Relaxed point defects in ZnSiAsP (Cc)

Each is one defect in a periodic cell, named by the atoms that it adds and removes. Nearby atoms may have rearranged, and its site needn't be the most stable one. Unless it was free, the lattice is the bulk crystal's, which may come from another functional.

One interstitial P atom (As12P13Si12Zn12, charge -1), loosely relaxed in r2SCAN:
49
Lattice="3.8628 -7.7658 -5.3227 3.9078 -7.7658 5.3541 -7.7706 -7.7658 -0.0314" pbc="T T T"
As 2.968 -8.676 -4.169
As -1.095 -12.712 -4.082
Si 3.15 -10.672 -3.015
Zn -0.991 -10.584 -2.797
Si -1.02 -14.631 -2.711
Zn 3.025 -6.73 -2.735
Zn 2.92 -14.324 -2.621
P 1.296 -11.531 -2.52
P -2.849 -14.633 -1.385
P 4.901 -14.63 -1.373
As -3.005 -10.657 -1.413
As 4.836 -10.614 -1.371
As 0.978 -6.855 -1.432
P 1.03 -3.029 -1.423
P 0.997 -18.55 -1.297
As 0.86 -14.485 -1.279
P -2.815 -6.911 -1.33
P 0.432 -10.663 -0.791
Si 1.074 -4.895 -0.18
Si -2.946 -16.449 -0.059
Zn -6.64 -8.842 -0.149
Si 0.863 -20.41 -0.029
Zn 1.018 -16.569 -0.024
Si 4.848 -16.444 -0.024
Zn -2.795 -12.699 -0.025
Zn 4.853 -12.675 -0.038
Si -2.926 -8.738 -0.015
Zn -2.792 -4.934 -0.004
Si 0.722 -12.582 0.18
Zn 0.972 -8.663 0.182
P -0.686 -4.824 1.106
P -0.969 -20.316 1.281
As -1.018 -16.535 1.316
P 2.995 -16.402 1.291
As -4.85 -12.675 1.262
As 2.81 -12.663 1.329
P -4.781 -8.697 1.274
P 2.998 -8.67 1.324
P -1.032 -12.659 1.526
As -1.107 -8.732 1.491
Si -1.031 -18.489 2.6
Si 2.896 -14.616 2.648
Zn -4.741 -10.621 2.622
Zn 2.965 -10.622 2.65
Si 2.883 -6.843 2.632
Si -1.038 -10.747 2.721
Zn -0.896 -14.586 2.775
As -2.993 -14.547 3.958
As 0.934 -10.644 4.014

One interstitial P atom (As12P13Si12Zn12, charge -3), loosely relaxed in r2SCAN:
49
Lattice="3.8628 -7.7658 -5.3227 3.9078 -7.7658 5.3541 -7.7706 -7.7658 -0.0314" pbc="T T T"
As -1.087 -12.567 -4.074
As 2.848 -8.823 -3.979
Si -0.96 -14.506 -2.792
Si 3.246 -10.896 -2.773
Si -1.011 -6.901 -2.692
Zn 3.015 -6.717 -2.667
Zn -0.798 -10.604 -2.639
Zn -1.004 -18.074 -2.523
P -2.714 -14.5 -1.494
P 0.972 -18.49 -1.358
P 1.184 -10.8 -1.38
As -2.973 -10.537 -1.429
P -2.88 -6.872 -1.421
As 0.921 -14.495 -1.342
P 4.853 -14.53 -1.272
As 0.93 -6.781 -1.303
P 1.044 -3.061 -1.255
As 4.684 -10.131 -1.021
Zn -2.66 -12.527 -0.137
Zn 4.893 -12.42 -0.081
Si -2.958 -8.645 -0.061
Zn -3.032 -4.927 -0.146
Si 0.854 -20.298 -0.005
Zn 0.934 -16.543 0.026
Si 4.798 -16.427 0.026
Si 0.957 -12.543 -0.01
Zn 1.118 -8.898 0.038
Zn -6.758 -8.814 -0.025
Si 0.894 -4.858 0.154
Si -3.282 -15.931 0.255
As -4.501 -13.78 0.704
P -1.183 -4.86 1.149
P -0.977 -20.27 1.311
As -1.157 -16.458 1.342
P 2.938 -16.479 1.324
P -0.873 -12.516 1.329
As -1.026 -8.772 1.286
P -4.768 -8.57 1.255
As 2.883 -12.739 1.351
P 2.861 -8.943 1.654
P 1.475 -4.154 2.155
Si -1.078 -18.433 2.648
Si -1.049 -10.682 2.645
Zn -0.913 -6.689 2.605
Zn -0.953 -14.459 2.674
Zn 2.986 -10.868 2.844
Si 2.809 -6.997 2.765
As -2.991 -14.5 4.041
As 0.851 -10.598 4.009

One interstitial P atom (As12P13Si12Zn12, charge +2, atomic moments summing to 0.6 μB), loosely relaxed in r2SCAN:
49
Lattice="3.8628 -7.7658 -5.3227 3.9078 -7.7658 5.3541 -7.7706 -7.7658 -0.0314" pbc="T T T"
As -1.022 -12.623 -3.97
As 2.738 -8.746 -3.986
Zn 2.935 -14.499 -2.665
Si 2.722 -10.719 -2.684
Si -1.055 -14.492 -2.583
Zn -0.985 -10.586 -2.639
Zn 2.912 -6.705 -2.648
As 4.727 -10.57 -1.36
P 0.993 -3.007 -1.358
P 4.878 -14.698 -1.345
P -2.911 -14.62 -1.349
As 0.902 -14.518 -1.314
P 0.951 -10.758 -1.314
As -3.035 -10.656 -1.306
P -2.857 -6.882 -1.338
As 0.867 -6.755 -1.328
P 1.157 -18.52 -1.216
Zn -6.955 -8.755 -0.189
Zn 0.984 -16.528 0.033
Si 4.732 -16.484 0.016
Si -2.946 -16.411 0.013
Zn 4.982 -12.763 -0.023
Zn -2.78 -12.699 -0.013
Si 0.918 -12.583 0.004
Zn 1.002 -8.806 0.003
Si -2.939 -8.711 -0.016
Zn -2.861 -4.933 -0.015
Si 0.863 -4.812 -0.004
Si 0.955 -20.364 0.073
As -4.917 -13.044 1.167
P -4.89 -8.352 1.188
P -0.918 -20.309 1.329
P 2.92 -16.461 1.35
As 2.892 -12.702 1.284
P 2.969 -8.821 1.309
P -0.945 -4.789 1.343
As -1.032 -16.541 1.362
P -0.895 -12.574 1.354
As -1.037 -8.796 1.366
P -5.981 -10.134 1.758
Zn 2.984 -10.728 2.648
Si -1.036 -18.492 2.666
Si 2.869 -14.627 2.655
Zn -0.873 -14.502 2.686
Si -0.95 -10.747 2.671
Si 2.845 -7.044 2.675
Zn -4.37 -11.436 2.794
As -2.974 -14.462 3.94
As 0.963 -10.651 4.008

One interstitial As atom (As13P12Si12Zn12, charge +1), loosely relaxed in r2SCAN:
49
Lattice="3.8628 -7.7658 -5.3227 3.9078 -7.7658 5.3541 -7.7706 -7.7658 -0.0314" pbc="T T T"
As -3.59 -15.466 -4.445
As -1.082 -12.682 -4.027
As 2.183 -8.766 -3.649
Si -1.049 -14.612 -2.692
Si 2.784 -10.836 -2.661
Zn -0.951 -10.626 -2.699
Zn 2.972 -6.35 -2.517
P 1.019 -18.473 -1.356
As 4.75 -10.614 -1.374
As 0.893 -6.807 -1.358
P 1.005 -3.139 -1.384
P -2.856 -14.641 -1.318
P 4.824 -14.64 -1.309
As 0.867 -14.524 -1.334
P 0.967 -10.839 -1.322
As -2.973 -10.655 -1.337
P -2.849 -6.901 -1.333
Si 4.591 -16.493 -0.058
Zn 1.104 -8.881 -0.054
Si 0.9 -20.236 -0.009
Si -3.002 -16.465 -0.013
Zn 0.894 -16.549 -0.012
Zn -2.856 -12.698 0.022
Zn 4.853 -12.661 -0.015
Si 0.871 -12.626 0.039
Si -2.764 -8.718 -0.019
Zn -2.888 -4.95 -0.008
Si 0.871 -4.914 0.004
Zn -6.096 -9.394 0.08
P -0.963 -20.152 1.263
P 2.806 -16.452 1.308
As -4.946 -12.723 1.304
As -0.861 -8.805 1.323
P 2.956 -8.706 1.345
P -0.953 -4.841 1.316
As -1.098 -16.493 1.365
As 2.832 -12.662 1.352
P -0.959 -12.6 1.396
P -4.424 -8.726 1.44
Si -1.004 -18.438 2.65
Si 2.849 -14.624 2.642
Si -1.008 -10.734 2.647
Zn -4.784 -10.707 2.671
Zn 2.945 -10.613 2.692
Si 2.757 -6.887 2.659
Zn -0.95 -6.765 2.657
Zn -0.924 -14.536 2.761
As -3.103 -14.45 4.021
As 0.9 -10.673 4.004

One interstitial As atom (As13P12Si12Zn12, charge +3), loosely relaxed in r2SCAN:
49
Lattice="3.8628 -7.7658 -5.3227 3.9078 -7.7658 5.3541 -7.7706 -7.7658 -0.0314" pbc="T T T"
As -1.012 -12.698 -4.003
As 2.776 -8.771 -3.951
Zn -0.951 -10.627 -2.705
Si -1.05 -14.566 -2.598
Si 2.691 -10.762 -2.626
Zn 2.956 -6.692 -2.645
As -2.997 -10.673 -1.382
P -2.858 -6.909 -1.354
As 0.887 -6.782 -1.36
P 0.986 -2.983 -1.385
P 4.874 -14.677 -1.348
P -2.897 -14.627 -1.343
As 0.91 -14.517 -1.315
P 0.92 -10.766 -1.294
As 4.703 -10.652 -1.259
P 1.21 -18.48 -1.188
Zn -6.859 -8.605 -0.279
Si -2.908 -8.76 -0.067
Si 0.865 -4.848 -0.068
Si 4.782 -16.492 -0.032
Si -2.946 -16.411 0.006
Zn 4.939 -12.803 0.038
Zn -2.775 -12.674 -0.034
Si 0.908 -12.589 0.013
Zn 1.007 -8.804 0.003
Zn -2.852 -4.964 -0.042
Si 0.943 -20.333 0.065
Zn 1.052 -16.498 0.06
As -4.905 -12.749 1.234
P -0.922 -20.314 1.325
As -1.017 -16.539 1.341
As 2.868 -12.665 1.323
P -0.904 -12.565 1.348
P 2.962 -8.669 1.306
P -4.791 -8.604 1.297
P -0.942 -4.806 1.329
P 3.006 -16.448 1.354
As -1.03 -8.791 1.351
As -6.441 -10.36 1.491
Si -1.02 -18.483 2.643
Zn -0.851 -14.498 2.65
Zn 2.949 -10.61 2.623
Si 2.876 -14.614 2.655
Si -0.938 -10.736 2.66
Si 2.837 -6.877 2.675
Zn -0.933 -6.742 2.654
Zn -4.42 -10.783 2.792
As -2.959 -14.363 3.894
As 0.969 -10.672 4.004

One interstitial As atom (As13P12Si12Zn12, charge -1), relaxed in r2SCAN:
49
Lattice="3.8628 -7.7658 -5.3227 3.9078 -7.7658 5.3541 -7.7706 -7.7658 -0.0314" pbc="T T T"
As 2.824 -8.805 -3.974
As -1.103 -12.724 -3.905
Zn -1.009 -18.382 -2.652
Zn -0.868 -10.586 -2.683
Si -1.041 -14.658 -2.611
Zn 3.017 -14.539 -2.574
Si -4.836 -10.731 -2.632
Si 2.844 -10.722 -2.612
Si -1.037 -6.859 -2.644
Zn 2.958 -6.759 -2.615
P 0.88 -18.525 -1.318
P -2.85 -14.625 -1.309
As 0.908 -14.51 -1.283
P 1.023 -10.759 -1.282
As -2.905 -10.652 -1.311
As 4.757 -10.571 -1.256
P -2.881 -6.977 -1.334
As 0.895 -6.775 -1.282
P 4.94 -14.458 -1.212
P 1.148 -2.997 -1.239
Si 4.845 -16.433 -0.06
Zn 1.045 -16.588 0.047
Si -2.936 -16.398 0.021
Zn -2.798 -12.685 0.032
Zn -6.756 -8.787 0.031
Si -2.978 -8.737 0.037
Si 0.874 -20.33 0.052
Si 0.912 -12.572 0.065
Zn 4.928 -12.563 0.089
Zn 1.003 -8.824 0.091
Si 0.974 -4.845 0.051
Zn -2.671 -5.289 0.167
P 3.015 -16.408 1.35
As -4.857 -12.651 1.337
P -0.933 -20.322 1.406
As -1.001 -16.549 1.39
As 2.857 -12.7 1.391
P -0.891 -12.544 1.42
As -1.076 -8.832 1.415
P -4.822 -8.686 1.353
P 3.015 -8.603 1.35
P -0.809 -4.819 1.432
Zn 3.342 -10.699 2.624
Zn -0.914 -14.495 2.712
Si 2.87 -6.795 2.732
Si -1.006 -10.783 2.865
As 1.292 -9.771 3.201
As -2.966 -14.506 4.045
As 0.131 -11.099 4.934

One interstitial As atom (As13P12Si12Zn12, charge -3), relaxed in r2SCAN:
49
Lattice="3.8628 -7.7658 -5.3227 3.9078 -7.7658 5.3541 -7.7706 -7.7658 -0.0314" pbc="T T T"
As -1.093 -12.547 -4.082
As 2.84 -8.821 -3.975
Si -0.951 -14.482 -2.809
Si 3.185 -10.88 -2.749
Si -1.014 -6.902 -2.691
Zn 3.029 -6.711 -2.666
Zn -0.816 -10.596 -2.636
Zn -0.992 -17.977 -2.478
P -2.693 -14.527 -1.509
As 0.925 -14.487 -1.351
P 1.166 -10.795 -1.376
As -2.98 -10.55 -1.419
P -2.884 -6.881 -1.425
P 0.983 -18.467 -1.35
P 4.854 -14.552 -1.265
As 0.934 -6.79 -1.308
P 1.037 -3.049 -1.257
As 4.669 -10.127 -1.024
Zn -2.64 -12.555 -0.16
Zn -3.044 -4.942 -0.15
Zn 4.891 -12.431 -0.088
Si -2.953 -8.651 -0.064
Si 0.849 -20.284 -0.011
Zn 0.937 -16.526 0.033
Si 4.789 -16.448 0.031
Si 0.962 -12.547 -0.007
Zn -6.77 -8.801 -0.028
Zn 1.13 -8.899 0.054
Si 0.852 -4.863 0.11
Si -3.27 -15.948 0.27
As -4.468 -13.825 0.666
P -1.197 -4.846 1.148
P -4.769 -8.545 1.24
P -0.981 -20.27 1.306
As -1.149 -16.464 1.35
P 2.933 -16.477 1.332
P -0.871 -12.513 1.325
As -1.021 -8.767 1.285
As 2.887 -12.741 1.352
P 2.866 -8.952 1.669
As 1.567 -4.239 2.204
Si -1.078 -18.44 2.649
Si -1.049 -10.678 2.642
Zn -0.907 -6.681 2.604
Zn -0.96 -14.455 2.672
Zn 2.975 -10.875 2.85
Si 2.801 -6.981 2.75
As -3 -14.487 4.035
As 0.846 -10.615 4.01

One interstitial As atom (As13P12Si12Zn12, charge +2, atomic moments summing to 0.6 μB), loosely relaxed in r2SCAN:
49
Lattice="3.8628 -7.7658 -5.3227 3.9078 -7.7658 5.3541 -7.7706 -7.7658 -0.0314" pbc="T T T"
As -3.406 -15.382 -4.481
As -1.076 -12.671 -4.022
As 2.371 -8.749 -3.783
Si -1.07 -14.582 -2.655
Zn 2.891 -14.506 -2.67
Zn -0.962 -10.626 -2.686
Si 2.814 -10.806 -2.639
Zn 2.886 -6.482 -2.498
P 0.973 -3.179 -1.415
P 1.009 -18.458 -1.34
P -2.895 -14.641 -1.31
P 4.814 -14.624 -1.316
As 0.862 -14.51 -1.321
P 0.968 -10.815 -1.339
As -2.995 -10.663 -1.337
As 4.759 -10.612 -1.344
P -2.875 -6.884 -1.333
As 0.825 -6.832 -1.316
Si 4.608 -16.468 -0.063
Si 0.9 -20.229 -0.005
Si -3.001 -16.463 0.003
Zn 0.93 -16.536 0.002
Zn -2.863 -12.697 0.024
Zn 4.852 -12.668 0
Si 0.878 -12.602 0.032
Zn -6.032 -9.487 0.041
Zn 1.073 -8.901 -0.021
Si -2.799 -8.713 -0.039
Zn -2.885 -4.942 -0.002
Si 0.876 -4.922 0.011
P -0.964 -20.242 1.279
P 2.849 -16.448 1.336
As -4.946 -12.718 1.312
As -0.911 -8.8 1.336
P 2.944 -8.702 1.348
P -0.953 -4.807 1.316
As -1.085 -16.53 1.362
As 2.829 -12.656 1.354
P -0.957 -12.59 1.378
P -4.452 -8.709 1.47
Si -1.015 -18.485 2.641
Si 2.825 -14.611 2.65
Zn -0.9 -14.539 2.71
Zn -4.796 -10.715 2.69
Si -1.029 -10.734 2.654
Zn 2.9 -10.608 2.685
Si 2.744 -6.889 2.66
As -3.069 -14.41 3.962
As 0.878 -10.666 4.014

One interstitial Zn atom (As12P12Si12Zn13, charge +2), loosely relaxed in r2SCAN:
49
Lattice="3.8628 -7.7658 -5.3227 3.9078 -7.7658 5.3541 -7.7706 -7.7658 -0.0314" pbc="T T T"
As -1.166 -12.714 -4.027
As 2.866 -8.755 -3.999
Zn 0.961 -12.62 -2.812
Si -1.129 -14.674 -2.669
Zn -0.98 -10.585 -2.669
Si -1.03 -6.848 -2.668
Zn 2.974 -6.712 -2.682
Si 2.977 -10.65 -2.638
P 1.01 -18.518 -1.374
As 0.921 -6.758 -1.367
P 1.038 -2.983 -1.361
P -2.911 -14.643 -1.319
P 4.932 -14.646 -1.293
As 0.864 -14.534 -1.296
P 1.071 -10.756 -1.31
As -2.99 -10.642 -1.325
As 4.86 -10.634 -1.273
P -2.858 -6.886 -1.344
Si 0.834 -20.342 -0.093
Zn -6.738 -8.814 -0.053
Zn -2.851 -4.92 -0.089
Si 0.996 -4.819 -0.075
Si -2.953 -16.459 0.005
Si 4.826 -16.468 0.027
Zn -2.856 -12.693 0.002
Zn 4.923 -12.702 0.029
Si -2.971 -8.697 -0.01
Zn 1.025 -8.721 0.048
Zn 1.052 -16.695 0.073
Si 0.934 -12.573 0.097
P -0.911 -20.304 1.321
As -1.007 -16.508 1.343
P 2.988 -16.434 1.342
As -4.91 -12.678 1.322
P -0.925 -12.537 1.344
As -1.03 -8.781 1.33
P -4.816 -8.691 1.293
P 2.974 -8.695 1.344
P -0.81 -4.742 1.334
As 2.889 -12.672 1.375
Si -0.99 -18.469 2.644
Zn -4.786 -10.615 2.617
Zn -0.888 -14.469 2.681
Si -0.998 -10.718 2.666
Zn 2.995 -10.616 2.689
Si 2.87 -6.863 2.662
Zn -0.816 -6.761 2.664
As -2.963 -14.532 3.962
As 0.934 -10.624 4.007

One interstitial Si atom (As12P12Si13Zn12, charge +4), loosely relaxed in r2SCAN:
49
Lattice="3.8628 -7.7658 -5.3227 3.9078 -7.7658 5.3541 -7.7706 -7.7658 -0.0314" pbc="T T T"
As 2.882 -8.747 -3.997
As -1.184 -12.7 -3.946
Si 0.979 -12.603 -2.868
Si -1.194 -14.717 -2.668
Zn -1.076 -10.505 -2.664
Zn 2.979 -6.706 -2.687
Si 3.043 -10.614 -2.618
P 1.007 -18.511 -1.405
As 0.847 -14.45 -1.388
P 1.074 -10.843 -1.396
As 0.911 -6.76 -1.402
P 1.029 -2.982 -1.381
P -2.938 -14.653 -1.299
P 4.972 -14.652 -1.262
As -3.022 -10.647 -1.288
P -2.866 -6.895 -1.331
As 4.892 -10.646 -1.232
Si 0.813 -20.331 -0.146
Zn -6.744 -8.82 -0.073
Zn -2.865 -4.93 -0.125
Si 1.016 -4.831 -0.12
Si -2.951 -16.463 0.019
Si 4.841 -16.473 0.047
Zn -2.866 -12.704 0.014
Zn 4.955 -12.718 0.048
Si -2.988 -8.697 0.002
Zn 1.063 -16.76 0.098
Si 0.935 -12.57 0.136
Zn 1.022 -8.659 0.066
P -0.863 -20.295 1.335
As -0.995 -16.482 1.336
P 2.986 -16.397 1.327
As -4.939 -12.68 1.329
P -0.929 -12.54 1.347
As -1.032 -8.807 1.315
P -4.837 -8.702 1.284
P 2.97 -8.713 1.344
As 2.907 -12.661 1.375
P -0.805 -4.75 1.418
Si -0.984 -18.449 2.641
Zn -4.804 -10.615 2.608
Si 2.859 -14.594 2.686
Zn -0.885 -14.46 2.685
Si -0.988 -10.727 2.669
Zn 2.981 -10.619 2.697
Si 2.872 -6.872 2.656
Zn -0.713 -6.825 2.66
As -2.955 -14.539 3.951
As 0.93 -10.625 4.029

One interstitial Si atom (As12P12Si13Zn12, charge +2), loosely relaxed in r2SCAN:
49
Lattice="3.8628 -7.7658 -5.3227 3.9078 -7.7658 5.3541 -7.7706 -7.7658 -0.0314" pbc="T T T"
As -1.028 -12.719 -3.991
As 2.809 -8.776 -3.972
Zn -0.923 -10.649 -2.685
Si -1.03 -6.872 -2.667
Si -1.053 -14.617 -2.618
Si 2.773 -10.776 -2.649
Zn 2.948 -6.713 -2.629
Zn -0.685 -18.497 -2.483
As -2.984 -10.687 -1.372
P 1.002 -2.993 -1.363
P -2.891 -14.654 -1.335
P 4.882 -14.68 -1.326
As 0.902 -14.54 -1.31
P 0.977 -10.767 -1.306
As 4.752 -10.668 -1.264
P -2.865 -6.922 -1.337
As 0.89 -6.771 -1.325
P 1.163 -18.502 -1.209
Zn -6.842 -8.622 -0.243
Si 4.789 -16.499 -0.008
Si -2.953 -16.449 0.009
Zn 4.916 -12.782 0.048
Zn -2.798 -12.702 -0.02
Si 0.921 -12.594 0.006
Si -2.943 -8.77 -0.043
Zn 1.012 -8.811 0.013
Zn -2.865 -4.975 -0.023
Si 0.882 -4.831 -0.007
Si 0.933 -20.344 0.063
Zn 1.06 -16.529 0.062
P -0.93 -20.331 1.336
As -1.016 -16.559 1.342
As -4.895 -12.723 1.288
P -0.896 -12.578 1.339
As -1.04 -8.819 1.35
P -4.813 -8.69 1.32
P 2.965 -8.684 1.327
P -0.949 -4.847 1.342
P 3.003 -16.463 1.368
As 2.857 -12.693 1.353
Si 1.264 -2.666 1.444
Zn -0.847 -14.51 2.646
Zn 2.958 -10.627 2.645
Si -1.016 -18.499 2.653
Si -0.961 -10.757 2.668
Si 2.844 -6.88 2.682
Zn -0.928 -6.782 2.672
As -2.947 -14.386 3.905
As 0.955 -10.681 4.013

One interstitial Si atom (As12P12Si13Zn12, charge +3, atomic moments summing to 0.6 μB), loosely relaxed in r2SCAN:
49
Lattice="3.8628 -7.7658 -5.3227 3.9078 -7.7658 5.3541 -7.7706 -7.7658 -0.0314" pbc="T T T"
As -1.025 -12.717 -3.98
As 2.798 -8.795 -3.938
Zn -0.936 -10.642 -2.687
Si -1.055 -14.608 -2.604
Si 2.74 -10.793 -2.632
Zn 2.96 -6.705 -2.637
As -2.987 -10.681 -1.37
P 1.007 -3.004 -1.357
P 4.875 -14.687 -1.32
P -2.897 -14.646 -1.33
As 0.911 -14.537 -1.319
P 0.952 -10.775 -1.299
As 4.747 -10.652 -1.305
P -2.862 -6.914 -1.341
As 0.89 -6.801 -1.346
P 1.167 -18.519 -1.213
Zn -6.818 -8.638 -0.217
Zn 1.064 -16.539 0.048
Si 4.784 -16.51 -0.009
Si -2.95 -16.44 0.011
Zn 4.926 -12.785 0.032
Zn -2.795 -12.69 -0.021
Si 0.91 -12.6 0.015
Si -2.933 -8.764 -0.049
Zn 1.009 -8.829 0.023
Zn -2.862 -4.982 -0.015
Si 0.881 -4.859 -0.037
Si 0.937 -20.355 0.076
P -0.936 -20.325 1.33
As -1.01 -16.554 1.339
As -4.909 -12.707 1.27
As 2.868 -12.663 1.346
P -0.905 -12.582 1.35
P -4.801 -8.679 1.328
P 2.959 -8.677 1.332
P -0.939 -4.839 1.34
P 2.999 -16.46 1.368
As -1.038 -8.812 1.352
Si 1.274 -2.658 1.456
Si -1.005 -18.496 2.65
Si 2.876 -14.627 2.67
Zn -0.848 -14.516 2.655
Si -0.956 -10.756 2.662
Zn 2.954 -10.611 2.666
Si 2.828 -6.874 2.69
Zn -0.92 -6.781 2.672
Zn -4.512 -10.712 2.802
As -2.959 -14.402 3.911
As 0.947 -10.69 4.021

One interstitial Si atom (As12P12Si13Zn12, charge +1, atomic moments summing to 0.4 μB), loosely relaxed in r2SCAN:
49
Lattice="3.8628 -7.7658 -5.3227 3.9078 -7.7658 5.3541 -7.7706 -7.7658 -0.0314" pbc="T T T"
As -1.022 -12.725 -4.005
As 2.812 -8.786 -3.974
Si 5.021 -10.2 -3.67
Si -1.063 -14.646 -2.655
Zn -0.938 -10.655 -2.689
Si 2.696 -10.817 -2.631
Si -0.976 -6.856 -2.642
Zn 2.9 -6.721 -2.59
P -2.892 -14.682 -1.358
As -2.998 -10.697 -1.374
P -2.838 -6.943 -1.363
P 0.978 -2.951 -1.428
P 4.898 -14.713 -1.347
As 0.895 -14.546 -1.339
P 0.94 -10.747 -1.275
P 1.162 -18.49 -1.218
As 4.734 -10.718 -1.242
As 0.888 -6.611 -1.233
Zn -6.786 -8.661 -0.309
Si -2.95 -16.472 -0.005
Si 4.784 -16.526 -0.018
Zn -2.809 -12.731 -0.037
Si 0.914 -12.612 -0.004
Si -2.923 -8.764 -0.047
Zn 1.03 -8.726 -0.032
Zn -2.861 -5.008 -0.042
Si 0.939 -20.34 0.051
Zn 1.072 -16.525 0.071
Zn 4.932 -12.838 0.057
Si 0.909 -4.542 0.195
P -0.912 -20.349 1.335
As -1.008 -16.568 1.327
As -4.845 -12.756 1.321
As 2.865 -12.72 1.321
P -0.903 -12.597 1.326
As -1.012 -8.835 1.332
P -4.829 -8.719 1.304
P 2.968 -8.713 1.311
P 3.016 -16.453 1.377
P -0.993 -4.857 1.363
Si -1.026 -18.507 2.642
Zn -0.843 -14.521 2.646
Zn 2.949 -10.657 2.607
Si -0.96 -10.771 2.652
Si 2.871 -6.915 2.661
Zn -0.925 -6.801 2.657
Zn -4.528 -10.803 2.782
As -2.934 -14.388 3.902
As 0.957 -10.709 3.996

P in place of one Zn atom (As12P13Si12Zn11, charge +3), relaxed in r2SCAN:
48
Lattice="3.8628 -7.7658 -5.3227 3.9078 -7.7658 5.3541 -7.7706 -7.7658 -0.0314" pbc="T T T"
As -0.985 -12.681 -3.978
As 2.784 -8.778 -3.972
Zn -0.966 -18.365 -2.685
Si -1.081 -14.668 -2.697
Si -4.861 -10.769 -2.667
Si 2.847 -10.741 -2.676
Zn 2.951 -6.724 -2.67
Zn -0.941 -10.654 -2.644
P -2.879 -14.623 -1.366
P 1.036 -2.969 -1.354
P 1.005 -18.456 -1.282
P 4.934 -14.63 -1.324
As 0.932 -14.548 -1.323
P 1.022 -10.806 -1.337
As 4.779 -10.657 -1.329
As -2.957 -10.636 -1.325
P -2.867 -6.877 -1.33
As 0.917 -6.779 -1.344
Si -2.979 -16.461 -0.108
Si 4.817 -16.473 -0.054
P 1.016 -16.561 0.02
Zn -2.857 -12.695 -0.015
Zn 4.928 -12.694 0.011
Zn -6.778 -8.789 -0.032
Zn 1.077 -8.831 -0.001
Si -2.961 -8.697 -0.01
Zn -2.827 -4.93 -0.015
Si 0.932 -4.807 -0.013
Si 0.947 -20.355 0.086
Si 0.92 -12.553 0.097
P -0.919 -20.323 1.326
As -0.988 -16.508 1.333
P 2.927 -16.462 1.315
As -4.891 -12.661 1.31
As -1.003 -8.759 1.309
P -4.816 -8.693 1.291
P 3.039 -8.673 1.349
P -0.911 -4.791 1.319
As 2.887 -12.662 1.355
P -0.956 -12.516 1.355
Zn -0.811 -6.742 2.628
Si 2.845 -14.574 2.699
Zn -0.856 -14.41 2.702
Si -0.96 -10.653 2.658
Zn 3.019 -10.611 2.668
Si 2.897 -6.827 2.662
As -2.94 -14.47 3.976
As 0.955 -10.653 3.993

As in place of one Zn atom (As13P12Si12Zn11, charge +3), relaxed in r2SCAN:
48
Lattice="3.8628 -7.7658 -5.3227 3.9078 -7.7658 5.3541 -7.7706 -7.7658 -0.0314" pbc="T T T"
As -0.996 -12.672 -3.99
As 2.81 -8.774 -3.971
Zn -0.974 -18.372 -2.701
Si -1.09 -14.652 -2.708
Si -4.876 -10.771 -2.662
Si 2.852 -10.736 -2.675
Zn 2.951 -6.718 -2.667
Zn -0.931 -10.658 -2.635
Si -1.044 -6.8 -2.641
P -2.88 -14.622 -1.363
As 0.929 -14.471 -1.376
P 0.998 -18.544 -1.343
P 4.932 -14.627 -1.321
P 1.03 -10.793 -1.332
As 4.782 -10.656 -1.328
As -2.961 -10.632 -1.332
P -2.863 -6.876 -1.334
As 0.925 -6.774 -1.33
P 1.029 -2.982 -1.349
Si -3 -16.461 -0.104
As 1.015 -16.554 0.013
Si 4.841 -16.467 -0.047
Zn -2.854 -12.69 -0.022
Zn 4.926 -12.691 0.014
Zn -6.762 -8.809 -0.03
Zn 1.066 -8.825 0.007
Si -2.959 -8.695 -0.012
Zn -2.828 -4.931 -0.016
Si 0.932 -4.807 -0.005
Si 0.939 -20.373 0.076
Si 0.927 -12.541 0.089
P -0.922 -20.319 1.326
As -4.889 -12.666 1.303
P -0.947 -12.528 1.343
As -1.009 -8.765 1.317
P -4.809 -8.688 1.293
P -0.911 -4.787 1.319
As -1.063 -16.504 1.374
P 3.011 -16.453 1.37
As 2.889 -12.663 1.357
P 3.021 -8.675 1.354
Si -0.957 -10.676 2.648
Zn -0.804 -6.736 2.619
Zn -0.864 -14.408 2.712
Zn 3.011 -10.614 2.673
Si 2.892 -6.827 2.664
As -2.948 -14.49 3.982
As 0.949 -10.651 3.999

Zn in place of one P atom (As12P11Si12Zn13, charge +1), loosely relaxed in r2SCAN:
48
Lattice="3.8628 -7.7658 -5.3227 3.9078 -7.7658 5.3541 -7.7706 -7.7658 -0.0314" pbc="T T T"
As 2.811 -8.763 -4.052
As -1.039 -12.632 -4.002
Zn -0.918 -18.362 -2.654
Si -1.019 -14.591 -2.677
Si 2.885 -10.675 -2.686
Zn 2.93 -6.717 -2.705
Zn -0.963 -10.813 -2.466
Si -1.157 -6.766 -2.505
P 4.959 -14.652 -1.381
P -2.874 -14.609 -1.393
As 0.959 -14.459 -1.351
As -3.029 -10.532 -1.36
P 1.087 -18.552 -1.346
P 1.056 -10.69 -1.331
As 4.796 -10.623 -1.304
As 0.891 -6.676 -1.328
P 1.021 -2.939 -1.346
P -2.963 -6.766 -1.217
Zn 0.757 -16.588 -0.214
Si 4.859 -16.573 -0.189
Zn -2.846 -12.662 -0.068
Si 0.923 -20.34 0.013
Si -2.957 -16.42 -0.049
Zn 4.934 -12.73 -0.021
Si 0.947 -12.538 0.013
Zn -6.719 -8.773 -0.03
Zn 1.042 -8.724 -0.004
Si -2.984 -8.631 0.027
Zn -2.834 -4.819 0.038
Si 0.939 -4.754 -0.002
P -0.92 -20.286 1.308
Zn 3.118 -16.232 1.326
As 2.894 -12.705 1.317
As -4.872 -12.607 1.297
P -0.924 -12.539 1.276
As -1.016 -8.752 1.322
P -4.807 -8.656 1.341
P 2.995 -8.633 1.308
P -0.888 -4.743 1.335
As -1.047 -16.482 1.363
Si -1.034 -18.462 2.633
Si -0.97 -10.72 2.605
Zn 3.079 -10.616 2.559
Si 2.925 -6.815 2.633
Zn -0.839 -6.698 2.636
Zn -0.894 -14.422 2.683
As 1.025 -10.717 3.838
As -2.942 -14.492 3.99
